Relaxed crystal structures

Ir2Si (P-62m), relaxed in r2SCAN:
{"group": "P-62m", "cell": {"a": 6.178, "c": 3.786}, "sites": [["Ir", "3f", 0.3918, 0, 0], ["Ir", "3g", 0.7358, 0, 0.5], ["Si", "1a", 0, 0, 0], ["Si", "2d", "1/3", "2/3", 0.5]]}

Pa2Si (P6222), relaxed in r2SCAN:
{"group": "P6_222", "cell": {"a": 5.586, "c": 14.939}, "sites": [["Pa", "6f", 0.5, 0, 0.0961], ["Pa", "6i", 0.1696, 0.3392, 0], ["Si", "3b", 0, 0, 0.5], ["Si", "3d", 0.5, 0, 0.5]]}

Ta2Si (P6222), relaxed in r2SCAN:
{"group": "P6_222", "cell": {"a": 5.02, "c": 13.201}, "sites": [["Ta", "6f", 0.5, 0, 0.1073], ["Ta", "6i", 0.1682, 0.3364, 0], ["Si", "3b", 0, 0, 0.5], ["Si", "3d", 0.5, 0, 0.5]]}

Ta2Si (P63/mmc), relaxed in r2SCAN:
{"group": "P6_3/mmc", "cell": {"a": 2.939, "c": 13.396}, "sites": [["Ta", "4f", "1/3", "2/3", 0.093], ["Si", "2b", 0, 0, 0.25]]}

Ta2Si (P-62m), relaxed in r2SCAN:
{"group": "P-62m", "cell": {"a": 7.041, "c": 3.392}, "sites": [["Ta", "3f", 0.4036, 0, 0], ["Ta", "3g", 0.738, 0, 0.5], ["Si", "1a", 0, 0, 0], ["Si", "2d", "1/3", "2/3", 0.5]]}

Re2Si (P-62m), relaxed in r2SCAN:
{"group": "P-62m", "cell": {"a": 6.089, "c": 3.955}, "sites": [["Re", "3f", 0.4391, 0, 0], ["Re", "3g", 0.7498, 0, 0.5], ["Si", "1a", 0, 0, 0], ["Si", "2d", "1/3", "2/3", 0.5]]}

Hf2Si (P6222), relaxed in r2SCAN:
{"group": "P6_222", "cell": {"a": 5.261, "c": 13.974}, "sites": [["Hf", "6f", 0.5, 0, 0.1044], ["Hf", "6i", 0.1724, 0.3448, 0], ["Si", "3b", 0, 0, 0.5], ["Si", "3d", 0.5, 0, 0.5]]}
